Relaxed surfaces of ZrB (Fm-3m)

Miller indices refer to the conventional cell with roughly a = 4.9 Å. A slab's termination, or an adsorbate's site, needn't be the most stable one. Unless it was free, the lattice is the bulk crystal's, which may come from another functional.

A (100) slab with CO added as an adsorbate (B12COZr12), relaxed in r2SCAN with the first 16 atoms held:
26
Lattice="6.9466 0 0 0 6.9466 0 0 0 19.912" pbc="T T F"
B 0 0 6.278
B 3.473 0 6.278
Zr 1.737 1.737 6.287
Zr 5.21 1.737 6.287
B 0 3.473 6.278
B 3.473 3.473 6.278
Zr 1.737 5.21 6.287
Zr 5.21 5.21 6.287
Zr 0 0 8.706
Zr 3.473 0 8.706
B 1.737 1.737 8.706
B 5.21 1.737 8.706
Zr 0 3.473 8.706
Zr 3.473 3.473 8.706
B 1.737 5.21 8.706
B 5.21 5.21 8.706
B 3.473 0.001 11.125
Zr 1.752 1.753 11.107
Zr 5.195 1.753 11.107
B 0 3.475 11.125
Zr 1.752 5.195 11.106
Zr 5.194 5.195 11.106
B 0 0 11.192
B 3.473 3.475 11.157
C 6.936 0.027 12.619
O 6.925 0.054 13.805

A (100) slab with CO added as an adsorbate (B12COZr12), relaxed in r2SCAN with the first 16 atoms held:
26
Lattice="6.9466 0 0 0 6.9466 0 0 0 19.912" pbc="T T F"
B 0 0 6.278
B 3.473 0 6.278
Zr 1.737 1.737 6.287
Zr 5.21 1.737 6.287
B 0 3.473 6.278
B 3.473 3.473 6.278
Zr 1.737 5.21 6.287
Zr 5.21 5.21 6.287
Zr 0 0 8.706
Zr 3.473 0 8.706
B 1.737 1.737 8.706
B 5.21 1.737 8.706
Zr 0 3.473 8.706
Zr 3.473 3.473 8.706
B 1.737 5.21 8.706
B 5.21 5.21 8.706
B 6.915 0.017 11.109
Zr 5.212 1.766 11.089
B 3.456 3.505 11.109
B 6.928 3.492 11.134
Zr 1.707 5.208 11.089
Zr 5.235 5.184 11.116
Zr 1.679 1.795 11.211
B 3.51 6.91 11.194
C 3.103 0.371 12.481
O 2.566 0.908 13.426
